Relaxed crystal structures

La2InSe4Cl (C2/m), relaxed in r2SCAN+rVV10:
{"group": "C2/m", "cell": {"a": 12.623, "b": 4.164, "c": 8.51, "beta": 112.41}, "sites": [["La", "4i", 0.176, 0, 0.6987], ["In", "2a", 0, 0, 0], ["Se", "4i", 0.1592, 0, 0.3201], ["Se", "4i", 0.3696, 0, 0.0591], ["Cl", "2d", 0, 0.5, 0.5]]}

La2InSe4Br (C2/m), relaxed in r2SCAN+rVV10:
{"group": "C2/m", "cell": {"a": 12.89, "b": 4.195, "c": 8.532, "beta": 112.25}, "sites": [["La", "4i", 0.1825, 0, 0.7049], ["In", "2a", 0, 0, 0], ["Se", "4i", 0.1598, 0, 0.3183], ["Se", "4i", 0.3708, 0, 0.0586], ["Br", "2d", 0, 0.5, 0.5]]}

Sr2LaInSe4 (Cmmm), relaxed in r2SCAN+rVV10:
{"group": "Cmmm", "cell": {"a": 12.564, "b": 8.952, "c": 4.397}, "sites": [["In", "2a", 0, 0, 0], ["La", "2b", 0.5, 0, 0], ["Sr", "4f", 0.25, 0.25, 0.5], ["Se", "4g", 0.2598, 0, 0], ["Se", "4j", 0, 0.2697, 0.5]]}

KSc2InS4 (R-3m), relaxed in r2SCAN+rVV10:
{"group": "R-3m", "cell": {"a": 3.772, "c": 43.798}, "sites": [["K", "3a", 0, 0, 0], ["In", "3b", 0, 0, 0.5], ["Sc", "6c", 0, 0, 0.2506], ["S", "6c", 0, 0, 0.1152], ["S", "6c", 0, 0, 0.3838]]}

KSc2InTe4 (P2/m), relaxed in r2SCAN+rVV10:
{"group": "P2/m", "cell": {"a": 7.328, "b": 4.242, "c": 8.389, "beta": 107.01}, "sites": [["Sc", "1a", 0, 0, 0], ["Sc", "1e", 0.5, 0.5, 0], ["K", "1f", 0, 0.5, 0.5], ["In", "1g", 0.5, 0, 0.5], ["Te", "2m", 0.7324, 0, 0.2041], ["Te", "2n", 0.2382, 0.5, 0.2063]]}

KSc2InTe4 (C2/m), relaxed in r2SCAN+rVV10:
{"group": "C2/m", "cell": {"a": 16.217, "b": 4.241, "c": 7.329, "beta": 98.58}, "sites": [["In", "2a", 0, 0, 0], ["K", "2d", 0, 0.5, 0.5], ["Sc", "4i", 0.2501, 0, 0.7514], ["Te", "4i", 0.1482, 0, 0.3792], ["Te", "4i", 0.3535, 0, 0.1137]]}

KSc2InSe4 (P2/m), relaxed in r2SCAN+rVV10:
{"group": "P2/m", "cell": {"a": 6.813, "b": 3.937, "c": 7.894, "beta": 106.64}, "sites": [["Sc", "1a", 0, 0, 0], ["Sc", "1e", 0.5, 0.5, 0], ["K", "1f", 0, 0.5, 0.5], ["In", "1g", 0.5, 0, 0.5], ["Se", "2m", 0.7311, 0, 0.1986], ["Se", "2n", 0.2343, 0.5, 0.1994]]}

KSc2InS4 (P2/m), relaxed in r2SCAN+rVV10:
{"group": "P2/m", "cell": {"a": 6.532, "b": 3.764, "c": 7.617, "beta": 106.35}, "sites": [["Sc", "1a", 0, 0, 0], ["Sc", "1e", 0.5, 0.5, 0], ["K", "1f", 0, 0.5, 0.5], ["In", "1g", 0.5, 0, 0.5], ["S", "2m", 0.7294, 0, 0.1944], ["S", "2n", 0.2317, 0.5, 0.1942]]}

Ac2InSe4Cl (C2/m), relaxed in r2SCAN+rVV10:
{"group": "C2/m", "cell": {"a": 12.634, "b": 4.303, "c": 8.723, "beta": 112.26}, "sites": [["Ac", "4i", 0.1756, 0, 0.7013], ["In", "2a", 0, 0, 0], ["Se", "4i", 0.1531, 0, 0.3168], ["Se", "4i", 0.3727, 0, 0.0587], ["Cl", "2d", 0, 0.5, 0.5]]}

KSc2InSe4 (C2/m), relaxed in r2SCAN+rVV10:
{"group": "C2/m", "cell": {"a": 15.296, "b": 3.936, "c": 6.813, "beta": 98.61}, "sites": [["In", "2a", 0, 0, 0], ["K", "2d", 0, 0.5, 0.5], ["Sc", "4i", 0.251, 0, 0.7513], ["Se", "4i", 0.1506, 0, 0.3814], ["Se", "4i", 0.3496, 0, 0.115]]}

KSc2InSe4 (P-6m2), relaxed in r2SCAN+rVV10:
{"group": "P-6m2", "cell": {"a": 3.927, "c": 15.182}, "sites": [["K", "1e", "2/3", "1/3", 0], ["In", "1d", "1/3", "2/3", 0.5], ["Sc", "2g", 0, 0, 0.2496], ["Se", "2h", "1/3", "2/3", 0.1509], ["Se", "2i", "2/3", "1/3", 0.3496]]}
